Relaxed point defects in As4Se3 (Pnma)

Each is one defect in a periodic cell, named by the atoms that it adds and removes. Nearby atoms may have rearranged, and its site needn't be the most stable one. Unless it was free, the lattice is the bulk crystal's, which may come from another functional.

As in place of one Se atom (As33Se23, charge +1), loosely relaxed in r2SCAN+rVV10:
56
Lattice="-9.4779 -7.9801 0 9.4779 -7.9801 0 0 -7.9801 10.499" pbc="T T T"
As 3.241 -10.118 0.646
As -6.244 -9.847 0.643
As 0.205 -5.978 0.692
Se -3.2 -4.209 0.739
Se -3.177 -7.788 0.754
Se -3.109 -12.127 1.041
Se 6.349 -7.791 1.027
As 0.231 -13.973 1.054
Se 0.93 -9.974 1.232
Se 0.922 -1.994 1.23
As -1.373 -7.221 2.166
As -1.386 -4.74 2.155
As -1.368 -15.218 2.502
As -1.356 -12.721 2.511
As 3.29 -15.186 2.869
As -6.171 -12.721 2.852
As 3.3 -12.728 2.913
As 3.322 -7.24 2.862
Se 5.527 -9.987 4.037
Se -3.98 -9.935 4.038
As 5.062 -13.984 4.169
As -4.532 -13.956 4.256
Se 1.598 -15.795 4.434
Se -7.89 -12.18 4.378
Se 1.615 -7.793 4.396
Se 1.604 -12.179 4.498
As -1.609 -18.051 4.587
As -1.636 -9.895 4.601
Se 7.816 -12.082 5.901
Se -1.637 -7.864 5.89
As 1.679 -14.016 6.01
As 1.661 -5.988 5.965
As 4.447 -10.212 6.112
As -5.053 -9.693 6.112
Se -1.634 -16.493 6.395
Se -5.462 -13.951 6.42
As 4.206 -14.006 6.39
Se -1.689 -11.441 6.416
As 6.078 -16.148 7.42
As 6.04 -11.755 7.415
As -3.427 -17.247 7.746
As -3.47 -10.649 7.762
As 1.291 -19.209 8.146
As 1.285 -8.732 8.138
As 1.455 -16.723 8.172
As 1.441 -11.219 8.182
Se -0.892 -13.974 9.1
Se -0.822 -21.934 9.445
Se 3.046 -19.894 9.57
As -0.183 -17.882 9.648
Se 3.311 -16.282 9.565
Se -6.429 -16.04 9.554
Se 3.292 -11.672 9.576
As -0.195 -10.045 9.65
As -3.209 -13.985 9.66
As 6.324 -13.943 9.984

As in place of one Se atom (As33Se23, charge -1), loosely relaxed in r2SCAN+rVV10:
56
Lattice="-9.4779 -7.9801 0 9.4779 -7.9801 0 0 -7.9801 10.499" pbc="T T T"
As 3.125 -10.022 0.689
As -6.286 -9.884 0.736
Se -3.105 -7.804 0.812
Se -3.144 -4.216 0.831
As 0.243 -14.091 0.939
Se 6.272 -7.814 0.871
Se -3.069 -12.197 1.041
As 0.244 -5.98 0.983
Se 0.775 -9.975 1.134
Se 0.851 -2.039 1.202
As -1.406 -7.244 2.345
As -1.312 -15.356 2.394
As -1.43 -4.752 2.359
As -1.28 -12.858 2.472
As 3.159 -15.112 2.863
As -6.085 -12.742 2.871
As 3.399 -7.265 2.878
As 3.366 -12.634 2.952
Se -3.881 -9.956 4
Se 5.613 -10.023 4.045
As 1.242 -15.625 4.163
As -4.495 -13.982 4.319
Se -7.862 -12.182 4.327
As 4.771 -14.063 4.424
Se 1.627 -11.943 4.388
Se 1.628 -7.804 4.351
As -1.533 -17.925 4.602
As -1.557 -10.011 4.582
As 1.303 -13.883 5.787
As 1.614 -5.992 5.912
Se 7.967 -11.79 6.135
As 4.54 -10.13 6.147
As -4.954 -9.812 6.098
Se -1.513 -8.132 6.067
Se -1.643 -16.174 6.23
Se -1.646 -11.721 6.255
Se -5.523 -13.968 6.444
Se 3.622 -13.986 6.493
As -3.333 -8.563 7.507
As -3.414 -16.832 7.641
As 6.161 -11.344 7.588
As -3.44 -11.054 7.637
As 1.452 -16.777 8.044
As 1.406 -19.277 8.134
As 1.493 -11.167 8.126
As 1.403 -8.676 8.177
Se -0.841 -21.939 9.321
Se -0.698 -13.976 9.321
As -0.202 -17.962 9.486
Se 3.213 -16.255 9.545
Se 3.273 -11.65 9.609
As -0.165 -10.004 9.568
Se 3.118 -19.85 9.66
Se -6.354 -16.048 9.675
As -3.053 -13.983 9.741
As 6.306 -13.944 9.887

Se in place of one As atom (As31Se25, charge +1), loosely relaxed in r2SCAN+rVV10:
56
Lattice="-9.4779 -7.9801 0 9.4779 -7.9801 0 0 -7.9801 10.499" pbc="T T T"
As 3.192 -9.981 0.715
As -6.429 -9.858 0.67
Se -3.272 -12.39 0.756
Se 6.629 -7.994 0.76
Se -3.232 -7.825 0.792
Se -3.207 -4.247 0.949
As 0.299 -13.787 1.032
As 0.168 -6.062 0.988
Se 0.851 -10.015 1.19
Se 0.74 -2.203 1.221
As -1.248 -15.235 2.35
As -1.539 -12.761 2.341
As -1.49 -7.349 2.312
As -1.47 -4.86 2.431
As 3.369 -7.187 2.843
As 3.324 -12.814 2.905
As -6.131 -12.676 2.889
As 3.411 -15.307 3.016
Se -3.764 -10.056 3.99
Se 5.576 -9.975 4.035
As -4.526 -13.944 4.31
Se 1.488 -12.282 4.297
Se 1.597 -7.77 4.288
As 4.925 -13.946 4.437
Se -7.887 -12.149 4.37
Se 1.638 -15.886 4.457
As -1.574 -17.922 4.59
As -1.459 -9.937 4.62
As 1.492 -14.022 5.94
As 1.571 -6.003 5.898
Se 7.929 -11.783 6.117
As -4.921 -10.107 6.051
As 4.538 -10.05 6.148
Se -1.634 -16.143 6.194
Se -1.474 -11.723 6.214
Se -1.661 -8.111 6.16
Se -5.575 -14.008 6.423
Se 3.813 -13.935 6.522
As -3.475 -8.749 7.539
As -3.393 -16.776 7.627
As 6.153 -11.289 7.579
As -3.339 -11.246 7.589
As 1.46 -19.112 8.099
Se 1.327 -11.034 8.111
As 1.441 -16.623 8.202
As 0.985 -8.451 8.365
Se -0.605 -21.86 9.334
Se -0.815 -13.92 9.344
Se 3.163 -11.569 9.47
Se 3.222 -19.697 9.562
As -0.172 -17.93 9.562
Se 3.195 -16.111 9.696
Se -6.611 -15.955 9.702
As 6.493 -14.164 9.686
As -0.398 -10.039 9.679
As -3.168 -13.949 9.782

Se in place of one As atom (As31Se25, charge -1), relaxed in r2SCAN+rVV10:
56
Lattice="-9.4779 -7.9801 0 9.4779 -7.9801 0 0 -7.9801 10.499" pbc="T T T"
As -6.182 -9.929 0.524
As 3.16 -9.963 0.748
Se 6.347 -7.887 0.848
As 0.281 -14.101 0.903
Se -3.265 -7.707 0.88
Se -3.102 -4.111 0.897
As 0.187 -6.028 1.015
Se 0.907 -2.278 0.993
Se -3.075 -12.237 1.089
Se 0.819 -10.019 1.236
As -1.319 -15.413 2.302
As -1.499 -7.241 2.376
As -1.4 -4.737 2.418
As -1.259 -12.938 2.455
As -6.057 -12.732 2.826
As 3.268 -7.248 2.808
As 3.197 -15.203 2.941
As 3.36 -12.713 2.941
Se -4.085 -9.939 3.997
Se 5.545 -10.037 4.204
As -4.546 -14.1 4.254
Se -7.787 -12.101 4.303
Se 1.476 -7.727 4.273
As 4.891 -14.055 4.355
Se 1.677 -12.023 4.446
Se 1.431 -15.615 4.455
As -1.741 -10.083 4.478
As -1.591 -17.81 4.649
Se -1.885 -11.964 5.944
As 1.582 -5.939 5.861
As 1.568 -13.808 6.027
Se 8.135 -11.681 6.133
As -5.082 -9.923 6.139
Se -1.643 -8.295 6.069
Se -1.737 -16.09 6.327
Se -5.561 -14.105 6.386
As 4.597 -10.311 6.38
Se 3.907 -13.977 6.502
As -3.519 -11.3 7.5
As -3.379 -8.812 7.576
As 6.373 -11.387 7.738
Se 1.073 -10.797 7.706
As -3.407 -16.888 7.811
As 1.224 -8.465 8.141
As 1.442 -19.27 8.197
As 1.375 -16.769 8.171
Se -0.833 -21.913 9.325
Se -0.791 -13.931 9.373
As -0.292 -9.908 9.447
Se 3.892 -11.555 9.489
As -0.199 -18.041 9.609
Se 3.119 -16.159 9.643
Se -6.447 -15.92 9.632
Se 3.2 -19.774 9.702
As -3.142 -13.883 9.802
As 6.312 -13.936 9.908

Br in place of one Se atom (As32BrSe23, charge +1), loosely relaxed in r2SCAN+rVV10:
56
Lattice="-9.4779 -7.9801 0 9.4779 -7.9801 0 0 -7.9801 10.499" pbc="T T T"
As -6.407 -10.066 0.64
Se -3.097 -12.117 0.739
As 3.177 -9.88 0.701
Se 6.331 -7.749 0.896
As 0.073 -6.178 0.936
As 0.229 -13.988 0.98
Se -3.054 -3.961 0.976
Se -3.476 -7.547 1.125
Se 0.732 -1.961 1.116
Se 0.845 -9.966 1.213
As -1.407 -12.656 2.29
As -1.444 -15.144 2.411
As -1.254 -4.661 2.374
As -1.545 -7.151 2.543
As -5.615 -7.274 2.739
As 3.624 -12.733 2.795
As -6.074 -12.692 2.925
As 3.234 -7.196 2.887
Se -3.867 -10.06 4.037
Se 5.622 -9.911 4.036
Se 1.662 -12.352 4.12
As 5.178 -13.859 4.342
Se -7.868 -12.044 4.318
Se 1.358 -7.635 4.261
Br 1.671 -15.886 4.384
As -4.637 -14.06 4.419
As -1.527 -17.923 4.618
As -1.532 -9.958 4.586
As 1.69 -13.903 5.908
As 1.403 -5.865 5.877
Se -1.468 -11.812 6.09
As -4.942 -10.169 6.143
As 4.53 -9.844 6.129
Se -1.531 -16.109 6.166
Se 7.85 -11.714 6.225
Se -1.658 -8.226 6.233
Se 4.015 -14.006 6.405
Se -5.771 -14.017 6.498
As -3.289 -11.39 7.537
As -3.355 -16.591 7.585
As 6.055 -11.107 7.632
As -3.414 -8.906 7.653
As 1.413 -8.95 7.982
As 1.44 -19.134 8.132
As 1.367 -16.636 8.176
As 1.37 -11.446 8.16
Se -0.726 -22.049 9.328
Se -1.101 -14.183 9.369
Se -6.31 -16.343 9.457
As -0.24 -10.064 9.473
Se 3.224 -19.648 9.598
As -0.19 -17.962 9.591
Se 3.094 -16.028 9.667
As 6.404 -13.989 9.746
Se 3.068 -11.983 9.71
As -3.37 -13.726 9.923

Br in place of one Se atom (As32BrSe23, charge -1), loosely relaxed in r2SCAN+rVV10:
56
Lattice="-9.4779 -7.9801 0 9.4779 -7.9801 0 0 -7.9801 10.499" pbc="T T T"
Se -3.125 -7.795 0.62
Se -3.132 -4.183 0.614
As 3.139 -10.15 0.727
As -6.342 -9.801 0.734
As 0.234 -13.961 0.987
Se -3.141 -12.159 0.957
Se 6.347 -7.796 0.959
As 0.214 -5.977 0.973
Se 0.798 -10.008 1.205
Se 0.794 -1.974 1.205
As -1.523 -7.226 2.25
As -1.537 -4.749 2.252
As -1.35 -15.216 2.431
As -1.358 -12.713 2.43
As 3.523 -15.177 2.897
As 3.488 -12.763 2.892
As -6.102 -12.723 2.856
As 3.383 -7.246 2.857
Se -3.829 -9.983 3.966
Se 5.665 -9.967 3.974
As 5.059 -13.948 4.182
As -4.496 -13.97 4.282
Se -7.86 -12.178 4.336
Se 1.63 -7.786 4.342
Se 1.501 -15.771 4.377
Se 1.48 -12.165 4.378
As -1.499 -17.938 4.602
As -1.516 -9.989 4.597
As 1.213 -13.971 5.842
As 1.644 -5.99 5.922
Se 7.94 -11.891 6.013
As 4.522 -10.202 6.03
As -4.957 -9.761 6.031
Se -1.545 -8.06 6.013
Se -1.643 -16.288 6.327
Se -1.638 -11.647 6.316
Se -5.488 -13.969 6.419
Br 3.393 -13.966 7.2
As 6.096 -16.433 7.44
As 6.098 -11.51 7.437
As -3.471 -17.01 7.646
As -3.465 -10.935 7.64
As 1.353 -19.264 8.161
As 1.473 -16.774 8.157
As 1.478 -11.151 8.153
As 1.355 -8.662 8.169
Se -0.616 -13.962 9.264
Se -0.83 -21.945 9.373
As -0.209 -17.943 9.564
As -2.985 -13.971 9.554
As -0.21 -9.992 9.563
Se 3.053 -19.941 9.654
Se 3.263 -16.34 9.653
Se -6.419 -15.969 9.66
Se 3.266 -11.581 9.65
As 6.311 -13.968 9.891

Br in place of one Se atom (As32BrSe23, atomic moments summing to 0.6 μB), relaxed in r2SCAN+rVV10:
56
Lattice="-9.4779 -7.9801 0 9.4779 -7.9801 0 0 -7.9801 10.499" pbc="T T T"
As 3.134 -10.079 0.717
As -6.35 -9.872 0.716
Se -3.15 -7.796 0.734
Se -3.163 -4.186 0.731
Se -3.145 -12.161 0.923
Se 6.341 -7.796 0.927
As 0.208 -5.981 0.949
As 0.218 -13.96 0.961
Se 0.795 -9.989 1.202
Se 0.79 -1.986 1.203
As -1.466 -7.236 2.292
As -1.478 -4.741 2.291
As -1.375 -15.21 2.398
As -1.381 -12.715 2.397
As 3.443 -15.194 2.865
As -6.124 -12.721 2.864
As 3.434 -12.735 2.86
As 3.359 -7.24 2.865
Se -3.859 -9.996 3.997
Se 5.628 -9.957 3.995
As 5.056 -13.956 4.177
As -4.518 -13.967 4.291
Se -7.883 -12.175 4.34
Se 1.6 -7.785 4.343
Se 1.642 -15.796 4.377
Se 1.63 -12.155 4.375
As -1.526 -17.974 4.584
As -1.533 -9.959 4.578
As 1.337 -13.976 5.847
As 1.618 -5.989 5.925
Se 7.915 -11.872 6.062
As 4.537 -10.089 6.085
As -4.942 -9.873 6.092
Se -1.575 -8.084 6.06
Se -1.59 -16.258 6.248
Se -1.586 -11.677 6.241
Se -5.516 -13.967 6.427
Br 3.526 -13.965 6.966
As 6.108 -11.403 7.502
As -3.375 -8.554 7.509
As -3.397 -16.893 7.633
As -3.389 -11.045 7.634
As 1.362 -19.228 8.145
As 1.357 -8.697 8.147
As 1.437 -16.736 8.161
As 1.441 -11.188 8.156
Se -0.831 -21.943 9.344
Se -0.724 -13.962 9.28
Se 3.086 -19.859 9.63
As -0.216 -17.939 9.566
Se -6.398 -16.048 9.634
Se 3.217 -11.665 9.647
As -0.217 -9.994 9.566
Se 3.212 -16.262 9.654
As -3.081 -13.972 9.658
As 6.313 -13.97 9.857

Ge in place of one As atom (As31GeSe24, charge -1), relaxed in r2SCAN+rVV10:
56
Lattice="-9.4779 -7.9801 0 9.4779 -7.9801 0 0 -7.9801 10.499" pbc="T T T"
As 3.142 -10.061 0.704
As -6.335 -9.892 0.702
Se -3.149 -7.787 0.828
Se -3.159 -4.187 0.832
Se -3.127 -12.167 0.939
Se 6.36 -7.783 0.945
As 0.219 -5.977 0.941
As 0.254 -13.959 0.951
Se 0.797 -9.964 1.158
Se 0.798 -2.002 1.154
As -1.42 -7.229 2.332
As -1.427 -4.738 2.335
As -1.317 -15.214 2.411
As -1.323 -12.707 2.406
As 3.238 -15.221 2.935
As -6.095 -12.72 2.875
As 3.227 -12.723 2.934
As 3.389 -7.241 2.878
Se -3.888 -9.954 4.02
Se 5.589 -10.004 4.015
As -4.512 -13.965 4.328
Se -7.871 -12.164 4.33
Se 1.617 -7.799 4.335
Se 1.482 -15.801 4.384
As 4.822 -13.965 4.377
Se 1.465 -12.141 4.377
As -1.558 -17.923 4.567
As -1.555 -10.008 4.567
As 1.589 -5.99 5.898
Ge 1.378 -13.968 6.049
Se 7.936 -11.792 6.089
As 4.532 -10.087 6.123
As -4.949 -9.867 6.127
Se -1.548 -8.159 6.088
Se -1.631 -16.167 6.194
Se -1.626 -11.763 6.195
Se -5.552 -13.964 6.446
Se 3.806 -13.965 6.502
As 6.141 -11.322 7.549
As -3.343 -8.624 7.549
As -3.403 -16.807 7.615
As -3.398 -11.12 7.615
As 1.403 -19.244 8.133
As 1.492 -16.746 8.093
As 1.489 -11.186 8.087
As 1.403 -8.688 8.13
Se -0.818 -21.944 9.344
Se -0.762 -13.962 9.296
As -0.182 -17.923 9.51
As -0.182 -10.007 9.507
Se 3.112 -19.858 9.643
Se 3.251 -16.254 9.6
Se -6.367 -16.055 9.642
Se 3.248 -11.675 9.595
As -3.106 -13.965 9.748
As 6.324 -13.967 9.868

Ge in place of one As atom (As31GeSe24, atomic moments summing to 0.6 μB), relaxed in r2SCAN+rVV10:
56
Lattice="-9.4779 -7.9801 0 9.4779 -7.9801 0 0 -7.9801 10.499" pbc="T T T"
As 3.153 -10.056 0.695
As -6.324 -9.895 0.694
Se -3.152 -7.787 0.84
Se -3.17 -4.193 0.844
Se -3.125 -12.156 0.92
Se 6.365 -7.792 0.931
As 0.223 -5.973 0.933
As 0.256 -13.956 0.963
Se 0.801 -9.951 1.14
Se 0.802 -2.017 1.136
As -1.41 -7.228 2.333
As -1.422 -4.738 2.335
As -1.339 -15.208 2.407
As -1.349 -12.708 2.4
As 3.211 -15.201 2.943
As -6.108 -12.724 2.871
As 3.192 -12.744 2.944
As 3.375 -7.238 2.877
Se 5.577 -10.048 4.024
Se -3.905 -9.901 4.027
As -4.507 -13.964 4.321
Se -7.871 -12.162 4.338
Se 1.618 -7.806 4.346
Se 1.497 -15.833 4.408
As 4.879 -13.955 4.386
Se 1.463 -12.148 4.405
As -1.554 -17.958 4.556
As -1.557 -9.968 4.558
As 1.589 -5.99 5.903
Ge 1.356 -13.99 6.061
Se 7.95 -11.826 6.077
As 4.532 -10.11 6.133
As -4.948 -9.846 6.138
Se -1.534 -8.116 6.076
Se -1.626 -16.19 6.168
Se -1.623 -11.738 6.169
Se -5.546 -13.963 6.436
Se 3.853 -13.969 6.473
As -3.377 -16.838 7.611
As 6.179 -11.341 7.557
As -3.373 -11.094 7.615
As -3.301 -8.61 7.559
As 1.409 -19.259 8.132
As 1.506 -16.767 8.078
As 1.511 -11.164 8.073
As 1.411 -8.672 8.129
Se -0.776 -13.956 9.3
Se -0.794 -21.942 9.352
As -0.186 -17.919 9.503
As -0.183 -10.012 9.498
Se 3.261 -16.262 9.583
Se 3.264 -11.669 9.581
Se 3.114 -19.865 9.652
Se -6.363 -16.046 9.651
As -3.121 -13.968 9.76
As 6.338 -13.968 9.862

Ge in place of one As atom (As31GeSe24, charge +1), relaxed in r2SCAN+rVV10:
56
Lattice="-9.4779 -7.9801 0 9.4779 -7.9801 0 0 -7.9801 10.499" pbc="T T T"
As -6.339 -10.069 0.681
As 3.146 -9.885 0.683
As 0.111 -13.958 0.808
Se -3.262 -12.171 0.788
Se 6.224 -7.778 0.798
As 0.154 -5.97 0.959
Se -3.208 -7.784 1.115
Se -3.23 -4.195 1.116
Se 0.822 -10.003 1.22
Se 0.813 -1.962 1.21
As -1.496 -12.714 2.245
As -1.488 -15.204 2.251
As -1.328 -7.24 2.481
As -1.345 -4.721 2.484
As 3.796 -12.706 2.738
As -5.665 -7.256 2.745
As -6.169 -12.725 2.889
As 3.318 -7.24 2.896
Se 1.548 -15.164 4.047
Se 1.528 -12.796 4.041
Se -3.856 -10.102 4.041
Se 5.639 -9.847 4.04
As 5.197 -13.959 4.329
Se -7.96 -12.173 4.327
Se 1.531 -7.797 4.337
As -4.601 -13.963 4.359
As -1.511 -17.878 4.614
As -1.527 -10.046 4.613
As 1.481 -5.991 5.91
Se -1.532 -16.05 6.143
Se -1.534 -11.88 6.137
As 4.568 -9.829 6.145
Se 7.888 -11.684 6.205
As -4.917 -10.122 6.15
Se -1.602 -8.253 6.196
Ge 1.756 -13.974 6.312
Se 4.17 -13.961 6.448
Se -5.676 -13.961 6.466
As -3.319 -16.57 7.601
As -3.315 -11.356 7.6
As 6.103 -11.087 7.628
As -3.379 -8.859 7.625
As 1.399 -19.178 8.142
As 1.403 -8.754 8.135
As 1.3 -16.679 8.173
As 1.303 -11.253 8.167
Se -0.933 -21.946 9.196
Se -1.013 -13.956 9.399
Se 3.216 -19.643 9.581
As -0.238 -18.012 9.61
Se -6.262 -16.271 9.579
Se 3.047 -16.048 9.629
Se 3.047 -11.886 9.626
As -0.239 -9.918 9.597
As 6.212 -13.969 9.708
As -3.307 -13.971 9.998

Ti in place of one Se atom (As32Se23Ti), relaxed in r2SCAN+rVV10:
56
Lattice="-9.4779 -7.9801 0 9.4779 -7.9801 0 0 -7.9801 10.499" pbc="T T T"
Se -3.276 -4.167 0.596
As 3.183 -10.166 0.735
As 0.092 -5.984 0.657
As 0.312 -14.261 0.885
Se -3.269 -7.752 0.94
Se 6.142 -7.505 1.045
Se -7.657 -10.294 1.199
Se 0.875 -9.941 1.296
Se -2.657 -11.943 1.467
As -1.455 -4.603 2.031
As -1.456 -7.066 2.282
As -1.35 -15.418 2.363
As -0.897 -12.995 2.653
As 3.403 -5.273 2.707
As 3.338 -14.991 3.086
As 3.588 -12.526 3.159
As 3.415 -7.713 3.195
Se 5.99 -9.97 3.837
Se -4.222 -9.936 4.082
Se 1.633 -4.494 4.07
Se 1.295 -15.314 4.284
As -4.45 -14.186 4.344
As -1.242 -18.235 4.542
As 4.934 -13.917 4.607
As -1.911 -10.127 4.665
Se 1.656 -8.013 4.742
Se 1.801 -11.729 4.786
Se 8.057 -12.337 5.757
Se -1.654 -8.092 5.887
As 4.704 -9.858 5.951
As 1.672 -5.953 5.965
As 1.401 -13.747 6.109
As -5.247 -9.357 6.129
Ti 3.671 -12.432 6.301
Se -1.264 -16.679 6.391
Se -5.469 -13.764 6.434
Se -2.205 -11.603 6.519
As 6.064 -11.847 6.962
As 5.999 -16.083 7.379
As -3.049 -17.525 7.717
As -3.854 -10.523 7.832
As 1.24 -19.086 8.165
As 0.618 -11.172 8.167
As 1.498 -16.597 8.267
As 1.056 -8.736 8.3
Se 2.776 -12.184 8.701
Se -6.133 -16.533 8.955
Se -1.056 -14.134 9.093
Se -0.946 -21.772 9.418
Se 2.889 -19.918 9.63
As -0.194 -17.744 9.694
Se 3.343 -16.283 9.716
As -3.352 -14.091 9.703
As 6.306 -13.497 10.225
As -0.011 -9.898 10.197
As -5.766 -18.437 10.305

Ti in place of one Se atom (As32Se23Ti, charge -2), relaxed in r2SCAN+rVV10:
56
Lattice="-9.4779 -7.9801 0 9.4779 -7.9801 0 0 -7.9801 10.499" pbc="T T T"
As 3.232 -9.668 0.357
Se -3.191 -7.655 0.527
Se 0.904 -9.698 0.737
As -6.463 -9.59 0.726
Se -3.033 -4.061 0.767
As 0.229 -6.034 0.884
Se -3.213 -12.105 0.955
As 0.261 -13.711 1.095
Se 6.491 -7.759 1.126
Se 0.683 -1.849 1.141
As -1.52 -7.248 2.152
As -1.379 -4.757 2.292
As -1.438 -12.492 2.463
As -1.28 -14.979 2.573
As 3.409 -7.034 2.603
As -6.17 -12.527 2.899
As 4.385 -14.863 3.756
Se -3.77 -10.045 3.934
Se 1.623 -7.813 3.952
Se 2.364 -16.331 4.107
As 3.352 -12.636 4.126
Se 5.605 -9.795 4.068
As -4.569 -13.884 4.223
Se -8.016 -12.241 4.34
Se 1.021 -13.044 4.563
As -1.517 -9.74 4.602
As -1.585 -17.703 4.772
As 1.141 -15.122 5.744
As 1.527 -6.205 5.736
Se -1.61 -7.706 5.844
As 4.504 -13.805 5.917
As -5.132 -10.527 5.945
Se 7.814 -11.719 6.086
As 4.399 -10.062 6.094
Se -5.61 -14.212 6.305
Se -1.864 -16.06 6.49
Se -1.52 -11.243 6.505
Ti 3.477 -16.097 6.675
As 1.473 -17.754 7.174
As 6.113 -15.95 7.481
As 5.973 -11.38 7.517
As -3.42 -10.452 7.702
As -3.673 -16.891 7.76
As 1.25 -8.703 8.049
As 1.625 -19.894 8.221
As 1.521 -11.185 8.164
As 0.014 -18.196 9.039
Se 3.506 -15.862 9.158
Se -0.658 -13.888 9.202
Se -0.777 -21.952 9.476
As -0.263 -10.061 9.481
Se -6.627 -15.841 9.57
As -3.017 -13.734 9.576
Se 3.266 -11.463 9.74
Se 3.385 -19.806 9.867
As 6.358 -14.022 9.931

P in place of one Se atom (As32PSe23, charge -1), loosely relaxed in r2SCAN+rVV10:
56
Lattice="-9.4779 -7.9801 0 9.4779 -7.9801 0 0 -7.9801 10.499" pbc="T T T"
As 3.128 -10.03 0.694
As -6.278 -9.856 0.731
Se -3.132 -7.774 0.825
Se -3.12 -4.193 0.81
As 0.234 -14.114 0.944
Se 6.283 -7.802 0.892
Se -3.06 -12.191 1.045
As 0.244 -6 0.975
Se 0.779 -9.982 1.144
Se 0.863 -2.035 1.203
As -1.419 -7.231 2.35
As -1.411 -4.74 2.341
As -1.319 -15.367 2.414
As -1.28 -12.869 2.476
As 3.059 -15.103 2.888
As -6.068 -12.752 2.865
As 3.4 -7.275 2.88
As 3.378 -12.626 2.963
Se -3.881 -9.974 4.005
Se 5.66 -10.021 4.031
P 1.216 -15.471 4.132
As -4.482 -14 4.312
Se -7.834 -12.183 4.329
Se 1.642 -11.894 4.37
Se 1.631 -7.8 4.36
As 4.714 -14.108 4.455
As -1.487 -17.924 4.598
As -1.558 -10.009 4.591
As 1.234 -13.87 5.717
As 1.637 -5.988 5.92
Se 7.993 -11.808 6.109
As 4.572 -10.146 6.124
As -4.957 -9.804 6.098
Se -1.538 -8.118 6.057
Se -1.625 -16.199 6.249
Se -1.645 -11.704 6.281
Se -5.498 -13.978 6.442
Se 3.538 -14.009 6.499
As 6.121 -16.506 7.505
As -3.401 -16.867 7.65
As 6.183 -11.377 7.562
As -3.439 -11.017 7.653
As 1.445 -16.799 8.041
As 1.398 -19.299 8.144
As 1.52 -11.182 8.142
As 1.395 -8.691 8.164
Se -0.854 -21.966 9.328
Se -0.696 -14 9.312
As -0.2 -17.973 9.497
Se 3.204 -16.27 9.542
Se -6.359 -16.038 9.649
Se 3.309 -11.637 9.622
As -0.155 -10.026 9.57
Se 3.112 -19.862 9.673
As -3.049 -13.972 9.733
As 6.297 -13.938 9.895

P in place of one Se atom (As32PSe23, charge +1), relaxed in r2SCAN+rVV10:
56
Lattice="-9.4779 -7.9801 0 9.4779 -7.9801 0 0 -7.9801 10.499" pbc="T T T"
As -6.239 -10.087 0.715
As 3.095 -9.901 0.676
As 0.108 -13.998 0.848
Se 6.24 -7.85 0.797
Se -3.248 -12.218 0.918
As 0.193 -5.904 0.925
Se -3.035 -7.973 0.996
Se -3.299 -4.353 1.098
Se 0.764 -10.08 1.161
Se 0.931 -1.947 1.29
As -1.476 -15.294 2.266
As -1.476 -12.805 2.352
As -1.215 -7.323 2.383
As -1.39 -4.82 2.499
As 3.449 -14.996 2.67
As 4.088 -12.56 2.754
As -6.237 -12.753 2.93
As 3.381 -7.264 2.948
P 1.467 -14.307 3.747
Se 5.532 -9.867 4.043
Se -3.856 -10.013 4.075
As 5.169 -14.231 4.23
Se -8.086 -12.308 4.335
Se 1.783 -12.088 4.342
As -4.62 -13.899 4.425
Se 1.602 -7.918 4.364
As -1.602 -18.03 4.564
As -1.522 -10.027 4.629
As 1.441 -6.115 5.931
As 1.835 -13.875 6.005
Se -1.499 -16.196 6.081
Se -1.527 -11.897 6.108
Se 7.784 -11.81 6.179
As -4.919 -10.135 6.178
As 4.522 -9.823 6.185
Se -1.593 -8.308 6.295
Se 4.156 -14.112 6.384
Se -5.723 -13.956 6.519
As -3.278 -16.617 7.585
As -3.321 -11.434 7.57
As 6.061 -11.128 7.637
As -3.376 -8.941 7.711
As 1.418 -19.109 8.048
As 1.29 -16.61 8.182
As 1.272 -11.207 8.235
As 1.431 -8.714 8.22
Se -0.957 -21.906 9.241
Se -0.989 -13.849 9.367
Se 3.21 -19.605 9.515
As -0.256 -18.024 9.531
Se -6.194 -16.271 9.626
Se 2.986 -15.999 9.705
Se 3.036 -11.887 9.652
As -0.194 -9.852 9.712
As 6.201 -13.974 9.778
As -3.272 -14.173 9.94

P in place of one Se atom (As32PSe23, atomic moments summing to 0.5 μB), relaxed in r2SCAN+rVV10:
56
Lattice="-9.4779 -7.9801 0 9.4779 -7.9801 0 0 -7.9801 10.499" pbc="T T T"
As 3.159 -10.042 0.697
As -6.323 -9.912 0.691
Se -3.169 -7.793 0.825
Se -3.182 -4.185 0.825
Se -3.138 -12.16 0.891
Se 6.349 -7.795 0.893
As 0.201 -5.976 0.927
As 0.236 -13.959 0.966
Se 0.818 -9.931 1.162
Se 0.816 -2.04 1.166
As -1.432 -7.229 2.321
As -1.442 -4.737 2.322
As -1.379 -15.212 2.383
As -1.386 -12.714 2.382
As -6.113 -12.722 2.869
As 3.37 -7.239 2.876
As 3.327 -15.206 2.979
As 3.317 -12.733 2.979
Se -3.885 -9.951 3.999
Se 5.596 -10.004 3.999
As -4.518 -13.964 4.314
Se -7.883 -12.174 4.331
Se 1.604 -7.795 4.339
Se 1.515 -15.774 4.398
Se 1.499 -12.178 4.396
As 4.887 -13.963 4.477
As -1.551 -17.963 4.571
As -1.555 -9.967 4.573
As 1.595 -5.99 5.91
As 1.524 -13.975 5.981
Se 7.925 -11.851 6.066
As 4.517 -10.112 6.094
As -4.962 -9.844 6.095
Se -1.558 -8.099 6.066
Se -1.63 -16.233 6.22
Se -1.628 -11.698 6.221
Se -5.543 -13.963 6.439
P 3.811 -13.968 6.472
As 6.12 -11.398 7.517
As -3.36 -8.555 7.518
As -3.414 -16.885 7.622
As -3.413 -11.048 7.624
As 1.383 -19.239 8.144
As 1.49 -16.746 8.105
As 1.49 -11.188 8.104
As 1.384 -8.694 8.144
Se -0.79 -21.944 9.34
Se -0.788 -13.961 9.285
As -0.192 -17.899 9.53
As -0.189 -10.033 9.531
Se 3.256 -16.242 9.59
Se -6.379 -16.061 9.649
Se 3.256 -11.695 9.587
Se 3.096 -19.85 9.652
As -3.13 -13.969 9.751
As 6.341 -13.969 9.819
